Relaxed structures from a DFT study of Zr on Ru's site at the prismatic ⟨a⟩ edge dislocation in Ru (P63/mmc)

They can include metastable forms and reference structures, such as a clean host or a free molecule. Learned potentials proposed many of the starting structures, and made any amorphous part.

The defect in the dipole's cell (Ru647Zr), relaxed in PBEsol with the first 430 atoms held:
648
Lattice="36.5623 0 0 1.2785 27.9945 0 0 0 8.4954" pbc="T T T"
Ru 24.765 1.202 0.001
Ru 27.54 1.221 0.001
Ru 21.99 1.262 0.001
Ru 30.333 1.317 0.001
Ru 19.19 1.385 0.001
Ru 33.139 1.44 0.001
Ru 16.396 1.511 0.001
Ru 13.59 1.647 0.001
Ru 35.95 1.571 0.001
Ru 10.767 1.772 0.001
Ru 26.142 3.534 0.001
Ru 20.654 3.629 0.001
Ru 23.401 3.554 0.001
Ru 28.887 3.576 0.001
Ru 17.89 3.741 0.001
Ru 31.65 3.666 0.001
Ru 34.426 3.784 0.001
Ru 0.657 3.914 0.001
Ru 15.121 3.865 0.001
Ru 12.313 3.998 0.001
Ru 3.474 4.056 0.001
Ru 9.509 4.143 0.001
Ru 6.395 4.243 0.001
Ru 22.066 5.915 0.001
Ru 24.777 5.869 0.001
Ru 27.488 5.876 0.001
Ru 30.207 5.932 0.001
Ru 19.352 6 0.001
Ru 32.933 6.026 0.001
Ru 16.627 6.112 0.001
Ru 35.669 6.143 0.001
Ru 13.882 6.231 0.001
Ru 1.887 6.271 0.001
Ru 4.671 6.44 0
Ru 8.126 6.424 0.002
Ru 11.076 6.373 0.001
Ru 23.445 8.224 0.001
Ru 26.122 8.202 0.002
Ru 28.802 8.229 0.001
Ru 20.774 8.295 0.001
Ru 31.477 8.304 0.001
Ru 18.115 8.397 0.001
Ru 34.137 8.417 0.001
Ru 15.479 8.521 0.001
Ru 36.764 8.554 0.001
Ru 2.775 8.739 0.001
Ru 12.884 8.674 0.001
Ru 5.314 8.927 0
Ru 10.343 8.872 0.001
Ru 7.816 8.973 0
Ru 24.787 10.545 0.002
Ru 27.44 10.544 0.001
Ru 22.142 10.601 0.001
Ru 30.089 10.6 0.002
Ru 19.509 10.702 0.001
Ru 32.725 10.705 0.001
Ru 16.89 10.828 0.001
Ru 35.343 10.842 0.001
Ru 1.378 11.002 0.001
Ru 14.286 10.968 0.001
Ru 11.699 11.111 0
Ru 23.478 12.915 0.002
Ru 26.106 12.871 0.002
Ru 28.738 12.902 0.002
Ru 20.863 13.015 0.002
Ru 31.356 13.002 0.001
Ru 18.256 13.143 0.001
Ru 33.964 13.14 0.001
Ru 15.657 13.281 0.001
Ru 24.801 15.219 0.002
Ru 27.408 15.195 0.002
Ru 22.201 15.318 0.001
Ru 30.01 15.296 0.002
Ru 32.605 15.429 0.001
Ru 19.609 15.453 0.001
Ru 17.01 15.596 0.001
Ru 26.113 17.502 0.002
Ru 23.556 17.621 0.002
Ru 28.656 17.57 0.002
Ru 31.23 17.734 0.002
Ru 20.979 17.776 0.001
Ru 18.384 17.911 0.001
Ru 24.909 19.923 0.001
Ru 22.401 20.035 0.002
Ru 27.337 19.977 0.003
Ru 29.827 19.96 0.001
Ru 19.825 20.2 0.001
Ru 32.367 20.16 0.001
Ru 17.189 20.329 0.001
Ru 24.338 22.386 0.001
Ru 27.632 22.355 0.001
Ru 30.596 22.431 0.001
Ru 21.509 22.469 0.001
Ru 18.721 22.591 0.001
Ru 26.011 24.479 0.002
Ru 28.972 24.601 0.001
Ru 23.066 24.681 0.001
Ru 20.261 24.809 0.001
Ru 31.834 24.757 0.001
Ru 17.467 24.945 0.001
Ru 24.633 26.893 0.001
Ru 27.444 26.863 0.001
Ru 21.782 27.03 0.001
Ru 30.282 26.962 0.001
Ru 33.114 27.098 0.001
Ru 18.981 27.157 0.001
Ru 16.175 27.292 0.001
Ru 26.152 0.435 2.125
Ru 23.372 0.461 2.125
Ru 28.958 0.516 2.125
Ru 20.559 0.578 2.125
Ru 31.766 0.639 2.125
Ru 17.763 0.703 2.125
Ru 14.957 0.839 2.125
Ru 34.579 0.771 2.125
Ru 12.157 0.965 2.125
Ru 22.014 2.82 2.125
Ru 24.768 2.768 2.125
Ru 27.522 2.782 2.125
Ru 19.245 2.928 2.125
Ru 30.288 2.863 2.125
Ru 16.472 3.05 2.125
Ru 33.07 2.978 2.125
Ru 35.86 3.106 2.125
Ru 2.108 3.243 2.125
Ru 13.678 3.187 2.125
Ru 10.872 3.315 2.124
Ru 4.968 3.399 2.125
Ru 7.934 3.515 2.124
Ru 23.413 5.112 2.125
Ru 26.134 5.093 2.125
Ru 28.861 5.13 2.125
Ru 20.689 5.183 2.125
Ru 31.595 5.213 2.125
Ru 17.957 5.288 2.125
Ru 34.339 5.323 2.125
Ru 0.541 5.446 2.125
Ru 15.217 5.404 2.125
Ru 12.43 5.527 2.125
Ru 3.346 5.568 2.125
Ru 6.318 5.638 2.125
Ru 9.603 5.611 2.124
Ru 24.779 7.427 2.125
Ru 27.469 7.432 2.125
Ru 22.092 7.472 2.125
Ru 30.161 7.484 2.125
Ru 19.414 7.556 2.125
Ru 32.845 7.577 2.125
Ru 16.748 7.666 2.125
Ru 35.508 7.695 2.125
Ru 1.57 7.84 2.125
Ru 14.112 7.795 2.125
Ru 4.108 8.04 2.125
Ru 6.596 8.019 2.122
Ru 11.534 7.96 2.124
Ru 9.025 8.075 2.125
Ru 23.453 9.779 2.125
Ru 26.115 9.755 2.125
Ru 28.778 9.782 2.125
Ru 20.803 9.855 2.125
Ru 31.433 9.858 2.125
Ru 18.169 9.961 2.125
Ru 34.069 9.974 2.125
Ru 15.552 10.085 2.125
Ru 36.681 10.11 2.125
Ru 12.957 10.219 2.124
Ru 2.706 10.267 2.124
Ru 10.38 10.374 2.124
Ru 24.786 12.099 2.125
Ru 27.429 12.095 2.126
Ru 22.152 12.162 2.125
Ru 30.068 12.155 2.125
Ru 19.533 12.269 2.125
Ru 32.691 12.267 2.125
Ru 16.926 12.399 2.125
Ru 35.298 12.409 2.125
Ru 14.328 12.541 2.125
Ru 26.103 14.41 2.126
Ru 28.726 14.444 2.126
Ru 23.483 14.462 2.125
Ru 20.877 14.573 2.125
Ru 31.336 14.554 2.125
Ru 18.28 14.714 2.125
Ru 33.936 14.703 2.125
Ru 15.679 14.852 2.125
Ru 27.396 16.73 2.126
Ru 24.816 16.764 2.125
Ru 29.973 16.85 2.126
Ru 22.238 16.884 2.125
Ru 19.65 17.027 2.125
Ru 32.559 16.998 2.125
Ru 17.046 17.167 2.125
Ru 26.119 19.024 2.126
Ru 23.592 19.123 2.125
Ru 28.622 19.073 2.126
Ru 21.052 19.321 2.125
Ru 31.161 19.262 2.125
Ru 18.457 19.474 2.125
Ru 22.864 21.622 2.125
Ru 25.816 21.575 2.124
Ru 29.276 21.558 2.126
Ru 32.054 21.729 2.125
Ru 20.056 21.765 2.125
Ru 17.312 21.883 2.125
Ru 27.551 23.753 2.124
Ru 24.431 23.853 2.125
Ru 30.466 23.945 2.125
Ru 21.627 23.997 2.125
Ru 18.818 24.131 2.125
Ru 26.044 26.086 2.125
Ru 23.173 26.223 2.125
Ru 28.871 26.155 2.125
Ru 20.35 26.348 2.125
Ru 31.738 26.294 2.125
Ru 17.544 26.485 2.125
Ru 24.765 1.202 4.249
Ru 27.54 1.221 4.249
Ru 21.99 1.262 4.249
Ru 30.333 1.317 4.249
Ru 19.19 1.385 4.249
Ru 33.139 1.44 4.249
Ru 16.396 1.511 4.249
Ru 13.59 1.647 4.249
Ru 35.95 1.571 4.249
Ru 10.767 1.772 4.249
Ru 26.142 3.534 4.249
Ru 20.654 3.629 4.249
Ru 23.401 3.554 4.249
Ru 28.887 3.576 4.249
Ru 17.89 3.741 4.249
Ru 31.65 3.666 4.249
Ru 34.426 3.784 4.249
Ru 0.657 3.914 4.249
Ru 15.121 3.864 4.249
Ru 12.313 3.998 4.249
Ru 3.474 4.056 4.248
Ru 9.509 4.143 4.249
Ru 6.395 4.243 4.249
Ru 22.066 5.915 4.249
Ru 24.777 5.869 4.249
Ru 27.488 5.876 4.249
Ru 30.207 5.932 4.249
Ru 19.352 6 4.249
Ru 32.933 6.026 4.249
Ru 16.627 6.112 4.249
Ru 35.669 6.143 4.249
Ru 13.882 6.231 4.248
Ru 1.887 6.271 4.248
Ru 4.671 6.439 4.248
Ru 8.126 6.424 4.25
Ru 11.076 6.373 4.249
Ru 23.445 8.224 4.249
Ru 26.122 8.202 4.249
Ru 28.802 8.229 4.249
Ru 20.774 8.295 4.249
Ru 31.477 8.304 4.249
Ru 18.115 8.397 4.249
Ru 34.137 8.417 4.249
Ru 15.479 8.521 4.249
Ru 36.764 8.554 4.249
Ru 2.775 8.739 4.248
Ru 12.884 8.674 4.248
Ru 5.314 8.927 4.248
Ru 10.343 8.872 4.249
Ru 7.816 8.973 4.247
Ru 24.787 10.545 4.249
Ru 27.44 10.544 4.249
Ru 22.142 10.601 4.249
Ru 30.089 10.6 4.249
Ru 19.509 10.702 4.249
Ru 32.725 10.705 4.249
Ru 16.89 10.828 4.249
Ru 35.343 10.842 4.249
Ru 1.378 11.002 4.248
Ru 14.286 10.968 4.249
Ru 11.699 11.111 4.248
Ru 23.478 12.915 4.249
Ru 26.106 12.871 4.249
Ru 28.738 12.902 4.249
Ru 20.863 13.015 4.249
Ru 31.356 13.002 4.249
Ru 18.256 13.143 4.249
Ru 33.964 13.14 4.249
Ru 15.657 13.281 4.249
Ru 24.801 15.219 4.25
Ru 27.408 15.195 4.249
Ru 22.201 15.318 4.249
Ru 30.01 15.296 4.249
Ru 32.605 15.429 4.249
Ru 19.609 15.453 4.249
Ru 17.01 15.596 4.249
Ru 26.113 17.502 4.25
Ru 23.556 17.621 4.249
Ru 28.656 17.57 4.25
Ru 31.23 17.734 4.249
Ru 20.979 17.776 4.249
Ru 18.384 17.911 4.249
Ru 24.909 19.923 4.249
Ru 22.401 20.035 4.249
Ru 29.827 19.96 4.249
Ru 19.825 20.2 4.249
Ru 32.367 20.16 4.249
Ru 17.189 20.329 4.249
Ru 24.338 22.386 4.249
Ru 27.632 22.355 4.248
Ru 30.596 22.431 4.249
Ru 21.509 22.469 4.249
Ru 18.721 22.591 4.249
Ru 26.011 24.479 4.25
Ru 28.972 24.601 4.249
Ru 23.066 24.681 4.249
Ru 20.261 24.809 4.249
Ru 31.834 24.757 4.249
Ru 17.467 24.945 4.249
Ru 24.633 26.893 4.249
Ru 27.444 26.863 4.249
Ru 21.782 27.03 4.249
Ru 30.282 26.962 4.249
Ru 33.114 27.098 4.249
Ru 18.981 27.157 4.249
Ru 16.175 27.292 4.249
Ru 27.337 19.977 4.251
Ru 26.152 0.435 6.373
Ru 23.372 0.461 6.373
Ru 28.958 0.516 6.373
Ru 20.559 0.578 6.373
Ru 31.766 0.639 6.373
Ru 17.763 0.703 6.373
Ru 14.957 0.839 6.372
Ru 34.579 0.771 6.373
Ru 12.157 0.965 6.373
Ru 22.014 2.82 6.373
Ru 24.768 2.768 6.373
Ru 27.522 2.782 6.373
Ru 19.245 2.928 6.373
Ru 30.288 2.863 6.373
Ru 16.472 3.05 6.373
Ru 33.07 2.978 6.373
Ru 35.86 3.106 6.372
Ru 2.108 3.243 6.372
Ru 13.678 3.187 6.373
Ru 10.872 3.315 6.372
Ru 4.968 3.399 6.372
Ru 7.934 3.515 6.372
Ru 23.413 5.112 6.373
Ru 26.134 5.093 6.373
Ru 28.861 5.13 6.373
Ru 20.689 5.183 6.373
Ru 31.595 5.213 6.373
Ru 17.957 5.288 6.373
Ru 34.339 5.323 6.372
Ru 0.541 5.446 6.372
Ru 15.217 5.404 6.373
Ru 12.43 5.527 6.373
Ru 3.346 5.568 6.373
Ru 6.318 5.638 6.373
Ru 9.602 5.611 6.372
Ru 24.779 7.427 6.373
Ru 27.469 7.432 6.373
Ru 22.092 7.472 6.373
Ru 30.161 7.484 6.373
Ru 19.414 7.556 6.373
Ru 32.845 7.577 6.372
Ru 16.748 7.666 6.373
Ru 35.508 7.695 6.373
Ru 1.57 7.84 6.373
Ru 14.112 7.795 6.372
Ru 4.108 8.04 6.372
Ru 6.596 8.019 6.37
Ru 11.534 7.96 6.372
Ru 9.025 8.075 6.372
Ru 23.453 9.779 6.373
Ru 26.115 9.755 6.373
Ru 28.778 9.782 6.373
Ru 20.803 9.855 6.373
Ru 31.433 9.858 6.373
Ru 18.169 9.961 6.373
Ru 34.069 9.974 6.373
Ru 15.552 10.085 6.372
Ru 36.681 10.11 6.372
Ru 12.957 10.219 6.372
Ru 2.706 10.267 6.372
Ru 10.38 10.374 6.372
Ru 24.786 12.099 6.373
Ru 27.429 12.095 6.373
Ru 22.152 12.162 6.373
Ru 30.068 12.155 6.373
Ru 19.533 12.269 6.373
Ru 32.691 12.267 6.373
Ru 16.926 12.399 6.372
Ru 35.298 12.409 6.372
Ru 14.328 12.541 6.372
Ru 26.103 14.41 6.373
Ru 28.726 14.444 6.373
Ru 23.483 14.462 6.373
Ru 20.877 14.573 6.373
Ru 31.336 14.554 6.373
Ru 18.28 14.714 6.372
Ru 33.936 14.703 6.373
Ru 15.679 14.852 6.372
Ru 27.396 16.73 6.373
Ru 24.816 16.764 6.373
Ru 29.973 16.85 6.373
Ru 22.238 16.884 6.373
Ru 19.65 17.027 6.373
Ru 32.559 16.998 6.373
Ru 17.046 17.167 6.372
Ru 26.119 19.024 6.374
Ru 23.592 19.123 6.373
Ru 28.622 19.073 6.373
Ru 21.052 19.321 6.373
Ru 31.161 19.262 6.373
Ru 18.457 19.474 6.373
Ru 22.864 21.622 6.372
Ru 25.816 21.575 6.371
Ru 29.276 21.558 6.373
Ru 32.054 21.729 6.372
Ru 20.056 21.765 6.373
Ru 17.312 21.883 6.372
Ru 27.551 23.753 6.372
Ru 24.431 23.853 6.372
Ru 30.466 23.945 6.373
Ru 21.627 23.997 6.372
Ru 18.818 24.131 6.372
Ru 26.044 26.086 6.373
Ru 23.173 26.223 6.373
Ru 28.871 26.155 6.373
Ru 20.35 26.348 6.372
Ru 31.738 26.294 6.373
Ru 17.544 26.485 6.372
Ru 2.201 1.708 0.001
Ru 5.069 1.847 0.001
Ru 7.899 1.912 0.001
Ru 3.964 11.148 0
Ru 9.12 11.23 0
Ru 6.54 11.265 0
Ru 36.561 13.294 0.001
Ru 2.599 13.442 0.001
Ru 13.06 13.42 0.001
Ru 5.21 13.549 0
Ru 10.455 13.53 0.001
Ru 7.834 13.583 0
Ru 35.198 15.588 0.001
Ru 1.243 15.729 0.001
Ru 14.405 15.724 0.001
Ru 3.864 15.832 0.001
Ru 11.787 15.831 0.001
Ru 6.508 15.898 0.001
Ru 9.155 15.886 0.001
Ru 33.815 17.889 0.001
Ru 15.77 18.033 0.001
Ru 36.427 18.024 0.001
Ru 2.498 18.136 0.001
Ru 13.136 18.139 0.001
Ru 5.161 18.188 0
Ru 7.821 18.214 0.001
Ru 10.49 18.212 0.001
Ru 34.987 20.304 0.001
Ru 1.08 20.423 0.001
Ru 14.528 20.439 0.001
Ru 3.753 20.529 0.001
Ru 11.857 20.524 0.001
Ru 6.468 20.566 0
Ru 9.182 20.586 0
Ru 33.398 22.554 0.001
Ru 15.983 22.708 0.001
Ru 36.156 22.678 0.001
Ru 2.34 22.787 0.001
Ru 13.255 22.814 0.001
Ru 5.045 22.879 0
Ru 7.835 22.917 0
Ru 10.529 22.885 0.001
Ru 34.639 24.895 0.001
Ru 37.427 25.023 0.001
Ru 3.641 25.145 0.001
Ru 14.697 25.068 0.001
Ru 6.417 25.222 0.001
Ru 9.18 25.239 0.001
Ru 11.929 25.178 0.001
Ru 35.922 27.229 0.001
Ru 2.169 27.364 0.001
Ru 13.381 27.418 0.001
Ru 4.982 27.486 0.001
Ru 10.571 27.538 0.001
Ru 7.787 27.565 0.001
Ru 0.824 0.904 2.125
Ru 3.659 1.041 2.123
Ru 6.497 1.139 2.124
Ru 9.309 1.104 2.125
Ru 5.28 10.428 2.123
Ru 7.823 10.493 2.124
Ru 1.331 12.569 2.125
Ru 3.926 12.702 2.124
Ru 11.736 12.676 2.125
Ru 6.529 12.799 2.124
Ru 9.136 12.775 2.123
Ru 36.531 14.856 2.124
Ru 2.575 14.989 2.124
Ru 13.076 14.977 2.123
Ru 5.197 15.09 2.123
Ru 7.832 15.12 2.124
Ru 10.463 15.072 2.124
Ru 35.153 17.154 2.124
Ru 1.206 17.29 2.125
Ru 14.431 17.29 2.124
Ru 3.841 17.388 2.119
Ru 9.157 17.44 2.119
Ru 11.8 17.391 2.125
Ru 6.497 17.459 2.128
Ru 33.732 19.445 2.125
Ru 15.824 19.598 2.125
Ru 36.353 19.58 2.125
Ru 2.446 19.692 2.119
Ru 5.104 19.748 2.074
Ru 13.173 19.697 2.124
Ru 7.847 19.775 2.073
Ru 10.507 19.769 2.119
Ru 34.831 21.855 2.124
Ru 14.588 21.995 2.124
Ru 37.561 21.974 2.124
Ru 3.736 22.062 2.127
Ru 9.156 22.123 2.127
Ru 11.879 22.082 2.124
Ru 6.45 22.164 2.07
Ru 33.282 24.086 2.125
Ru 36.071 24.217 2.125
Ru 2.284 24.336 2.124
Ru 16.05 24.255 2.125
Ru 5.042 24.436 2.118
Ru 10.543 24.446 2.124
Ru 13.288 24.368 2.125
Ru 7.805 24.477 2.118
Ru 34.551 26.429 2.125
Ru 14.75 26.611 2.124
Ru 37.362 26.56 2.124
Ru 3.601 26.692 2.124
Ru 11.951 26.734 2.124
Ru 6.399 26.783 2.125
Ru 9.178 26.805 2.124
Ru 2.203 1.707 4.248
Ru 5.069 1.846 4.248
Ru 7.897 1.911 4.248
Ru 3.964 11.149 4.248
Ru 9.12 11.231 4.248
Ru 6.541 11.266 4.248
Ru 36.562 13.296 4.249
Ru 2.6 13.444 4.248
Ru 13.06 13.421 4.248
Ru 5.209 13.546 4.248
Ru 10.454 13.532 4.248
Ru 7.835 13.579 4.248
Ru 35.198 15.589 4.249
Ru 1.24 15.725 4.248
Ru 14.405 15.724 4.248
Ru 3.862 15.837 4.249
Ru 11.791 15.826 4.248
Ru 6.508 15.897 4.248
Ru 9.158 15.891 4.248
Ru 33.816 17.888 4.249
Ru 15.769 18.033 4.249
Ru 36.423 18.021 4.248
Ru 2.499 18.138 4.248
Ru 13.141 18.137 4.248
Ru 5.137 18.164 4.248
Ru 7.844 18.19 4.248
Ru 10.489 18.215 4.248
Ru 34.99 20.304 4.249
Ru 1.082 20.418 4.249
Ru 14.526 20.439 4.248
Ru 3.719 20.517 4.248
Ru 11.856 20.519 4.249
Zr 6.47 20.579 4.248
Ru 9.217 20.574 4.248
Ru 33.399 22.553 4.249
Ru 15.982 22.707 4.249
Ru 36.152 22.679 4.249
Ru 2.34 22.789 4.248
Ru 13.259 22.814 4.248
Ru 5.035 22.916 4.248
Ru 10.529 22.887 4.248
Ru 7.845 22.955 4.248
Ru 34.641 24.895 4.249
Ru 37.422 25.025 4.249
Ru 3.647 25.148 4.248
Ru 14.695 25.068 4.249
Ru 6.416 25.219 4.248
Ru 9.173 25.242 4.248
Ru 11.932 25.18 4.248
Ru 35.923 27.229 4.249
Ru 2.172 27.362 4.249
Ru 13.381 27.418 4.249
Ru 4.979 27.491 4.248
Ru 10.569 27.536 4.248
Ru 7.789 27.571 4.248
Ru 0.825 0.904 6.372
Ru 3.659 1.041 6.373
Ru 6.497 1.139 6.373
Ru 9.309 1.104 6.372
Ru 5.28 10.428 6.372
Ru 7.823 10.493 6.372
Ru 1.331 12.569 6.372
Ru 3.926 12.702 6.373
Ru 11.736 12.676 6.372
Ru 6.529 12.799 6.372
Ru 9.136 12.775 6.372
Ru 36.531 14.856 6.373
Ru 2.575 14.989 6.372
Ru 13.076 14.977 6.373
Ru 5.197 15.09 6.372
Ru 7.832 15.12 6.373
Ru 10.463 15.072 6.372
Ru 35.153 17.154 6.373
Ru 1.207 17.29 6.372
Ru 14.431 17.291 6.373
Ru 3.841 17.388 6.377
Ru 9.157 17.44 6.377
Ru 11.8 17.391 6.372
Ru 6.497 17.459 6.369
Ru 33.732 19.445 6.372
Ru 15.824 19.598 6.372
Ru 36.353 19.58 6.373
Ru 2.447 19.692 6.377
Ru 5.105 19.748 6.423
Ru 13.173 19.697 6.373
Ru 7.848 19.774 6.423
Ru 10.507 19.769 6.378
Ru 34.831 21.855 6.373
Ru 14.588 21.995 6.373
Ru 37.562 21.974 6.372
Ru 3.736 22.062 6.369
Ru 9.156 22.123 6.369
Ru 11.879 22.082 6.372
Ru 6.45 22.164 6.426
Ru 33.282 24.086 6.373
Ru 36.071 24.217 6.372
Ru 2.284 24.336 6.373
Ru 16.05 24.255 6.373
Ru 5.043 24.436 6.378
Ru 10.542 24.446 6.373
Ru 13.289 24.368 6.372
Ru 7.805 24.477 6.378
Ru 34.551 26.429 6.373
Ru 14.75 26.611 6.373
Ru 37.362 26.56 6.373
Ru 3.601 26.692 6.373
Ru 11.951 26.735 6.373
Ru 6.399 26.783 6.372
Ru 9.178 26.805 6.373

The defect in the perfect supercell (Ru255Zr), relaxed in PBEsol with the first 38 atoms held:
256
Lattice="21.528 0 0 10.764 18.6438 0 0 0 8.4954" pbc="T T T"
Ru 10.762 1.553 0
Ru 10.762 6.214 0
Ru 9.417 8.544 0
Ru 12.108 8.544 0
Ru 16.144 10.874 0
Ru 26.908 10.874 0
Ru 20.181 13.205 0
Ru 22.872 13.205 0
Ru 21.526 15.535 0
Ru 10.766 3.108 2.124
Ru 10.766 7.769 2.124
Ru 6.729 10.1 2.124
Ru 14.802 10.1 2.124
Ru 18.839 12.43 2.124
Ru 21.53 12.43 2.124
Ru 24.221 12.43 2.124
Ru 20.184 14.761 2.124
Ru 22.875 14.761 2.124
Ru 21.53 17.091 2.124
Ru 10.762 1.553 4.248
Ru 10.762 6.214 4.248
Ru 9.417 8.544 4.248
Ru 12.108 8.544 4.248
Ru 16.144 10.874 4.248
Ru 26.908 10.874 4.248
Ru 20.181 13.205 4.248
Ru 22.872 13.205 4.248
Ru 21.526 15.535 4.248
Ru 10.766 3.108 6.372
Ru 10.766 7.769 6.372
Ru 6.729 10.1 6.372
Ru 14.802 10.1 6.372
Ru 18.839 12.43 6.372
Ru 21.53 12.43 6.372
Ru 24.221 12.43 6.372
Ru 20.184 14.761 6.372
Ru 22.875 14.761 6.372
Ru 21.53 17.091 6.372
Ru 5.39 1.548 0
Ru 16.134 1.548 0.001
Ru 2.75 1.559 0
Ru 8.074 1.553 0
Ru 13.45 1.553 0
Ru 4.04 3.886 0
Ru 6.734 3.886 0
Ru 9.417 3.883 0
Ru 12.107 3.883 0
Ru 14.791 3.885 0
Ru 17.484 3.885 0
Ru 20.146 3.932 0
Ru 22.907 3.932 0
Ru 5.386 6.219 0
Ru 8.073 6.214 0
Ru 13.452 6.214 0
Ru 16.138 6.218 0
Ru 18.833 6.226 0
Ru 21.527 6.218 0
Ru 24.218 6.224 0
Ru 6.726 8.544 0
Ru 14.798 8.544 0
Ru 17.488 8.546 0
Ru 25.565 8.546 0
Ru 20.179 8.552 0
Ru 22.873 8.553 0
Ru 8.071 10.874 0
Ru 10.762 10.873 0
Ru 13.453 10.874 0
Ru 18.835 10.875 0
Ru 21.526 10.877 0
Ru 24.216 10.875 0
Ru 9.415 13.197 0
Ru 12.108 13.198 0
Ru 14.8 13.202 0
Ru 17.49 13.205 0
Ru 25.562 13.205 0
Ru 28.252 13.202 0
Ru 10.761 15.53 0
Ru 13.462 15.527 0
Ru 16.151 15.53 0
Ru 18.837 15.534 0
Ru 24.215 15.534 0
Ru 26.901 15.529 0
Ru 29.59 15.529 0
Ru 12.133 17.811 0
Ru 30.917 17.81 -0.001
Ru 14.803 17.864 0
Ru 17.498 17.863 0
Ru 20.18 17.865 0
Ru 22.871 17.865 0
Ru 25.553 17.863 0
Ru 28.247 17.862 0
Ru 4.053 0.776 2.129
Ru 6.74 0.777 2.124
Ru 9.421 0.779 2.124
Ru 12.111 0.778 2.124
Ru 14.792 0.776 2.124
Ru 17.479 0.776 2.13
Ru 2.689 3.106 2.121
Ru 5.39 3.111 2.124
Ru 8.077 3.109 2.125
Ru 13.455 3.109 2.125
Ru 16.142 3.11 2.125
Ru 18.845 3.105 2.121
Ru 4.043 5.443 2.125
Ru 6.732 5.44 2.124
Ru 9.422 5.44 2.124
Ru 12.111 5.44 2.124
Ru 14.8 5.44 2.124
Ru 17.49 5.442 2.123
Ru 20.179 5.452 2.13
Ru 22.881 5.452 2.129
Ru 5.385 7.771 2.125
Ru 8.076 7.77 2.124
Ru 13.456 7.77 2.124
Ru 16.147 7.771 2.124
Ru 18.836 7.778 2.124
Ru 21.53 7.775 2.123
Ru 24.225 7.779 2.124
Ru 9.421 10.099 2.124
Ru 12.111 10.099 2.124
Ru 17.492 10.1 2.124
Ru 20.184 10.103 2.125
Ru 22.875 10.104 2.125
Ru 25.567 10.1 2.124
Ru 8.074 12.428 2.125
Ru 10.765 12.427 2.124
Ru 13.458 12.429 2.124
Ru 16.148 12.429 2.124
Ru 26.912 12.429 2.124
Ru 9.419 14.755 2.125
Ru 12.113 14.756 2.123
Ru 14.808 14.753 2.124
Ru 17.497 14.759 2.125
Ru 25.563 14.758 2.125
Ru 28.25 14.752 2.125
Ru 10.765 17.098 2.121
Ru 13.465 17.08 2.13
Ru 16.153 17.089 2.123
Ru 18.842 17.089 2.125
Ru 24.217 17.089 2.125
Ru 26.907 17.088 2.124
Ru 29.595 17.08 2.13
Ru 1.382 0.76 2.175
Ru 20.149 0.758 2.176
Ru 21.532 3.147 2.175
Ru 2.714 1.57 4.248
Ru 5.392 1.554 4.248
Ru 8.076 1.553 4.248
Ru 13.447 1.553 4.248
Ru 16.132 1.554 4.248
Ru 18.811 1.567 4.247
Ru 21.526 1.553 4.247
Ru 4.039 3.885 4.248
Ru 6.73 3.885 4.248
Ru 9.418 3.884 4.248
Ru 12.106 3.884 4.248
Ru 14.794 3.885 4.248
Ru 17.485 3.885 4.248
Ru 20.155 3.896 4.247
Ru 22.899 3.895 4.248
Ru 5.384 6.216 4.248
Ru 8.073 6.215 4.248
Ru 13.451 6.215 4.248
Ru 16.141 6.216 4.248
Ru 18.828 6.223 4.248
Ru 21.527 6.221 4.247
Ru 24.224 6.223 4.248
Ru 6.727 8.545 4.248
Ru 14.797 8.545 4.248
Ru 17.487 8.548 4.248
Ru 20.181 8.547 4.248
Ru 22.872 8.547 4.248
Ru 25.566 8.548 4.248
Ru 8.071 10.873 4.248
Ru 10.762 10.872 4.248
Ru 13.453 10.873 4.248
Ru 18.834 10.876 4.248
Ru 21.526 10.877 4.248
Ru 24.218 10.876 4.248
Ru 9.416 13.2 4.248
Ru 12.108 13.201 4.248
Ru 14.801 13.201 4.248
Ru 17.491 13.203 4.248
Ru 25.561 13.203 4.248
Ru 28.251 13.2 4.248
Ru 10.762 15.53 4.248
Ru 13.458 15.525 4.248
Ru 16.147 15.534 4.248
Ru 18.837 15.534 4.248
Ru 24.215 15.534 4.248
Ru 26.905 15.533 4.248
Ru 29.594 15.524 4.248
Ru 12.106 17.837 4.247
Ru 30.945 17.837 4.247
Ru 14.806 17.862 4.247
Ru 17.493 17.864 4.248
Ru 20.183 17.866 4.248
Ru 22.869 17.866 4.248
Ru 25.559 17.864 4.248
Ru 28.246 17.861 4.248
Ru 1.383 0.758 6.32
Ru 20.15 0.758 6.32
Ru 21.53 3.148 6.32
Ru 4.053 0.777 6.365
Ru 6.74 0.777 6.372
Ru 9.421 0.778 6.372
Ru 12.111 0.778 6.372
Ru 14.792 0.776 6.372
Ru 17.479 0.776 6.366
Ru 2.689 3.106 6.375
Ru 5.39 3.11 6.372
Ru 8.077 3.109 6.371
Ru 13.455 3.108 6.371
Ru 16.143 3.11 6.371
Ru 18.844 3.105 6.374
Ru 4.043 5.443 6.372
Ru 6.732 5.441 6.372
Ru 9.421 5.44 6.372
Ru 12.11 5.439 6.372
Ru 14.8 5.44 6.372
Ru 17.489 5.442 6.371
Ru 20.179 5.452 6.367
Ru 22.882 5.452 6.365
Ru 5.386 7.771 6.371
Ru 8.076 7.77 6.372
Ru 13.456 7.769 6.372
Ru 16.147 7.77 6.372
Ru 18.835 7.779 6.371
Ru 21.531 7.775 6.372
Ru 24.225 7.779 6.372
Ru 9.421 10.099 6.372
Ru 12.111 10.099 6.372
Ru 17.492 10.1 6.372
Ru 20.185 10.104 6.371
Ru 22.875 10.104 6.371
Ru 25.567 10.1 6.372
Ru 8.074 12.429 6.371
Ru 10.766 12.428 6.372
Ru 13.457 12.429 6.372
Ru 16.148 12.429 6.372
Ru 26.912 12.429 6.372
Ru 9.419 14.756 6.371
Ru 12.112 14.755 6.372
Ru 14.809 14.753 6.371
Ru 17.497 14.759 6.371
Ru 25.563 14.759 6.371
Ru 28.251 14.752 6.372
Ru 10.765 17.097 6.374
Ru 13.465 17.08 6.367
Ru 16.153 17.089 6.372
Ru 18.842 17.089 6.371
Ru 24.217 17.089 6.371
Ru 26.906 17.088 6.372
Ru 29.594 17.08 6.366
Ru 18.773 1.556 8.494
Zr 21.524 1.551 8.494
